Relaxed surfaces of HgMg3Rh2 (P-3m1)

Miller indices refer to the conventional cell with roughly a = 4.5 Å, c = 5.6 Å. A slab's termination, or an adsorbate's site, needn't be the most stable one. Unless it was free, the lattice is the bulk crystal's, which may come from another functional.

A (0001) slab (4 Hg, 12 Mg and 8 Rh atoms), relaxed in r2SCAN:
24
Lattice="4.4895 0 0 0 7.7761 0 0 0 25.3964" pbc="T T F"
Hg 0 7.748 7.37
Mg 2.245 1.479 8.195
Mg 0 5.06 8.213
Rh 2.245 6.567 8.941
Rh 0 2.559 9.158
Mg 2.245 3.956 9.787
Mg 0 7.764 10.027
Rh 2.245 1.343 10.921
Rh 0 5.171 10.93
Mg 2.245 6.513 11.587
Mg 0 2.58 11.716
Hg 2.245 3.934 12.604
Hg 0 7.73 12.792
Mg 2.245 1.308 13.68
Mg 0 5.151 13.809
Rh 0 2.545 14.475
Rh 2.245 6.493 14.467
Mg 2.245 3.9 15.369
Mg 0 7.708 15.609
Rh 2.245 1.33 16.239
Rh 0 5.097 16.455
Mg 0 2.409 17.201
Mg 2.245 6.604 17.183
Hg 2.245 3.916 18.026

A (0001) slab with O added as an adsorbate (8 Hg, 24 Mg, 1 O and 16 Rh atoms), relaxed in r2SCAN with the first 26 atoms held:
49
Lattice="4.4895 7.7761 0 -4.4895 7.7761 0 0 0 25.3964" pbc="T T F"
Hg 0 7.748 6.12
Hg 0 15.524 6.12
Mg -2.245 9.255 6.945
Mg 2.245 9.255 6.945
Mg 0 5.06 6.963
Mg 0 12.837 6.963
Rh -2.245 6.567 7.691
Rh 2.245 6.567 7.691
Rh 0 2.559 7.908
Rh 0 10.335 7.908
Mg -2.245 3.956 8.537
Mg 2.245 3.956 8.537
Mg 0 7.764 8.777
Mg 0 15.54 8.777
Rh 0 5.171 9.68
Rh -2.245 9.119 9.671
Rh 2.245 9.119 9.671
Rh 0 12.947 9.68
Mg -2.245 6.513 10.337
Mg 2.245 6.513 10.337
Mg 0 2.58 10.466
Mg 0 10.356 10.466
Hg -2.245 3.934 11.354
Hg 2.245 3.934 11.354
Hg 0 7.73 11.542
Hg 0 15.506 11.542
Mg 0 12.921 12.44
Mg 0 5.128 12.54
Mg -2.243 9.087 12.478
Mg 2.243 9.087 12.478
Rh -2.218 6.488 13.194
Rh 2.218 6.488 13.194
Rh 0 10.349 13.242
Rh 0 2.516 13.267
Mg -2.225 3.903 14.147
Mg 2.225 3.903 14.147
Mg 0 15.428 14.269
Mg 0 7.742 14.455
Rh 0 12.732 14.954
Rh -2.27 9.116 15.083
Rh 2.27 9.116 15.083
Rh 0 5.211 15.157
Mg -2.421 6.482 15.933
Mg 2.421 6.482 15.933
Mg 0 10.28 15.96
O 0 14.557 16.207
Mg 0 0.94 16.714
Hg -1.513 3.436 16.724
Hg 1.513 3.436 16.724

A (0001) slab with O added as an adsorbate (8 Hg, 24 Mg, 1 O and 16 Rh atoms), relaxed in r2SCAN with the first 26 atoms held:
49
Lattice="4.4895 7.7761 0 -4.4895 7.7761 0 0 0 25.3964" pbc="T T F"
Hg 0 7.748 6.12
Hg 0 15.524 6.12
Mg -2.245 9.255 6.945
Mg 2.245 9.255 6.945
Mg 0 5.06 6.963
Mg 0 12.837 6.963
Rh -2.245 6.567 7.691
Rh 2.245 6.567 7.691
Rh 0 2.559 7.908
Rh 0 10.335 7.908
Mg -2.245 3.956 8.537
Mg 2.245 3.956 8.537
Mg 0 7.764 8.777
Mg 0 15.54 8.777
Rh 0 5.171 9.68
Rh -2.245 9.119 9.671
Rh 2.245 9.119 9.671
Rh 0 12.947 9.68
Mg -2.245 6.513 10.337
Mg 2.245 6.513 10.337
Mg 0 2.58 10.466
Mg 0 10.356 10.466
Hg -2.245 3.934 11.354
Hg 2.245 3.934 11.354
Hg 0 7.73 11.542
Hg 0 15.506 11.542
Mg -2.246 9.088 12.396
Mg 2.243 9.089 12.421
Mg 0.001 5.156 12.546
Mg -0.005 12.923 12.577
Rh 0.01 2.557 13.211
Rh -2.253 6.484 13.217
Rh 2.231 6.501 13.225
Rh 0.001 10.312 13.245
Mg -2.245 3.914 14.116
Mg -2.22 11.679 14.121
Mg -0.007 7.701 14.425
Mg 0 15.455 14.359
Rh -2.416 9.169 14.912
Rh 2.282 9.134 14.967
Rh 0.047 5.041 15.172
Rh 0.011 12.838 15.255
Mg -0.044 2.465 15.942
Mg 2.298 6.671 15.924
Mg -2.108 6.637 16.019
O -0.97 8.245 16.114
Mg -0.054 9.995 16.054
Hg 2.248 4.067 16.804
Hg 2.145 11.666 16.753

A (0001) slab (8 Hg, 24 Mg and 16 Rh atoms), relaxed in r2SCAN with the first 26 atoms held:
48
Lattice="4.4895 7.7761 0 -4.4895 7.7761 0 0 0 25.3964" pbc="T T F"
Hg 0 7.748 6.12
Hg 0 15.524 6.12
Mg -2.245 9.255 6.945
Mg 2.245 9.255 6.945
Mg 0 5.06 6.963
Mg 0 12.837 6.963
Rh -2.245 6.567 7.691
Rh 2.245 6.567 7.691
Rh 0 2.559 7.908
Rh 0 10.335 7.908
Mg -2.245 3.956 8.537
Mg 2.245 3.956 8.537
Mg 0 7.764 8.777
Mg 0 15.54 8.777
Rh 0 5.171 9.68
Rh -2.245 9.119 9.671
Rh 2.245 9.119 9.671
Rh 0 12.947 9.68
Mg -2.245 6.513 10.337
Mg 2.245 6.513 10.337
Mg 0 2.58 10.466
Mg 0 10.356 10.466
Hg -2.245 3.934 11.354
Hg 2.245 3.934 11.354
Hg 0 7.73 11.542
Hg 0 15.506 11.542
Mg 0 12.925 12.449
Mg 0 5.141 12.519
Mg -2.246 9.088 12.501
Mg 2.246 9.088 12.501
Rh 0 2.555 13.248
Rh -2.229 6.479 13.198
Rh 2.229 6.479 13.198
Rh 0 10.339 13.249
Mg -2.232 11.665 14.148
Mg 2.232 11.665 14.148
Mg 0 15.481 14.253
Mg 0 7.767 14.42
Rh 0 12.912 14.986
Rh 0 5.189 15.117
Rh -2.287 9.05 15.132
Rh 2.287 9.05 15.132
Mg -2.256 6.463 15.914
Mg 2.256 6.463 15.914
Mg 0 10.347 15.963
Mg 0 1.195 16.689
Hg -1.588 3.518 16.72
Hg 1.588 3.518 16.72

A (0001) slab with CO added as an adsorbate (1 C, 8 Hg, 24 Mg, 1 O and 16 Rh atoms), relaxed in r2SCAN with the first 26 atoms held:
50
Lattice="4.4895 7.7761 0 -4.4895 7.7761 0 0 0 25.3964" pbc="T T F"
Hg 0 7.748 6.12
Hg 0 15.524 6.12
Mg -2.245 9.255 6.945
Mg 2.245 9.255 6.945
Mg 0 5.06 6.963
Mg 0 12.837 6.963
Rh -2.245 6.567 7.691
Rh 2.245 6.567 7.691
Rh 0 2.559 7.908
Rh 0 10.335 7.908
Mg -2.245 3.956 8.537
Mg 2.245 3.956 8.537
Mg 0 7.764 8.777
Mg 0 15.54 8.777
Rh 0 5.171 9.68
Rh -2.245 9.119 9.671
Rh 2.245 9.119 9.671
Rh 0 12.947 9.68
Mg -2.245 6.513 10.337
Mg 2.245 6.513 10.337
Mg 0 2.58 10.466
Mg 0 10.356 10.466
Hg -2.245 3.934 11.354
Hg 2.245 3.934 11.354
Hg 0 7.73 11.542
Hg 0 15.506 11.542
Mg -2.245 9.081 12.437
Mg 2.245 9.089 12.443
Mg 0.01 5.148 12.551
Mg -0.011 12.924 12.551
Rh 0.032 2.54 13.238
Rh -2.245 6.488 13.208
Rh 2.244 6.49 13.211
Rh -0.032 10.316 13.238
Mg -2.245 3.916 14.121
Mg -2.245 11.662 14.166
Mg 0.013 7.718 14.363
Mg -0.015 15.493 14.362
Rh 2.244 9.173 15.004
Rh 0.028 5.1 15.187
Rh -2.246 9.028 15.198
Rh -0.029 12.877 15.187
Mg 0.018 2.47 15.936
Mg -2.246 6.435 15.902
Mg 2.244 6.773 15.929
Mg -0.02 10.246 15.936
Hg 2.244 11.563 16.787
Hg 2.245 4.274 16.892
C -2.251 8.804 17.018
O -2.252 8.651 18.179

A (0001) slab with CO added as an adsorbate (1 C, 8 Hg, 24 Mg, 1 O and 16 Rh atoms), relaxed in r2SCAN with the first 26 atoms held:
50
Lattice="4.4895 7.7761 0 -4.4895 7.7761 0 0 0 25.3964" pbc="T T F"
Hg 0 7.748 6.12
Hg 0 15.524 6.12
Mg -2.245 9.255 6.945
Mg 2.245 9.255 6.945
Mg 0 5.06 6.963
Mg 0 12.837 6.963
Rh -2.245 6.567 7.691
Rh 2.245 6.567 7.691
Rh 0 2.559 7.908
Rh 0 10.335 7.908
Mg -2.245 3.956 8.537
Mg 2.245 3.956 8.537
Mg 0 7.764 8.777
Mg 0 15.54 8.777
Rh 0 5.171 9.68
Rh -2.245 9.119 9.671
Rh 2.245 9.119 9.671
Rh 0 12.947 9.68
Mg -2.245 6.513 10.337
Mg 2.245 6.513 10.337
Mg 0 2.58 10.466
Mg 0 10.356 10.466
Hg -2.245 3.934 11.354
Hg 2.245 3.934 11.354
Hg 0 7.73 11.542
Hg 0 15.506 11.542
Mg -2.233 9.086 12.444
Mg 2.233 9.087 12.445
Mg 0 12.93 12.516
Mg 0 5.14 12.561
Rh 0 2.53 13.2
Rh -2.244 6.476 13.219
Rh 2.245 6.476 13.219
Rh 0 10.388 13.282
Mg -2.227 3.882 14.15
Mg 2.227 3.882 14.148
Mg 0.001 15.451 14.348
Mg 0 7.708 14.365
Rh -2.214 9.079 15.007
Rh 2.216 9.078 15.007
Rh 0.001 5.06 15.206
Rh -0.001 12.903 15.339
Mg 0.002 2.226 15.896
Mg -2.155 6.553 15.929
Mg 2.156 6.554 15.929
Mg 0.002 10.179 16.003
Hg 2.024 3.696 16.849
Hg -2.018 3.693 16.852
C 0.006 13.451 17.091
O 0.012 13.801 18.205

A (0001) slab (8 Hg, 24 Mg and 16 Rh atoms), relaxed in r2SCAN with the first 26 atoms held:
48
Lattice="4.4895 7.7761 0 -4.4895 7.7761 0 0 0 25.3964" pbc="T T F"
Hg 0 7.748 6.12
Hg 0 15.524 6.12
Mg -2.245 9.255 6.945
Mg 2.245 9.255 6.945
Mg 0 5.06 6.963
Mg 0 12.837 6.963
Rh -2.245 6.567 7.691
Rh 2.245 6.567 7.691
Rh 0 2.559 7.908
Rh 0 10.335 7.908
Mg -2.245 3.956 8.537
Mg 2.245 3.956 8.537
Mg 0 7.764 8.777
Mg 0 15.54 8.777
Rh 0 5.171 9.68
Rh -2.245 9.119 9.671
Rh 2.245 9.119 9.671
Rh 0 12.947 9.68
Mg -2.245 6.513 10.337
Mg 2.245 6.513 10.337
Mg 0 2.58 10.466
Mg 0 10.356 10.466
Hg -2.245 3.934 11.354
Hg 2.245 3.934 11.354
Hg 0 7.73 11.542
Hg 0 15.506 11.542
Mg -2.245 9.087 12.431
Mg 2.245 9.088 12.439
Mg 0 5.153 12.554
Mg 0 12.93 12.554
Rh 0.001 2.553 13.226
Rh -2.245 6.493 13.214
Rh 2.244 6.493 13.214
Rh -0.001 10.329 13.226
Mg -2.245 3.905 14.126
Mg 2.244 3.903 14.128
Mg 0.001 7.714 14.366
Mg -0.003 15.489 14.365
Rh -2.246 9.105 14.986
Rh 2.244 9.115 15
Rh -0.001 5.103 15.188
Rh 0 12.88 15.188
Mg -2.246 6.591 15.937
Mg 2.244 6.602 15.939
Mg 0.005 2.408 15.961
Mg -0.008 10.184 15.961
Hg 2.245 3.91 16.79
Hg 2.244 11.66 16.788
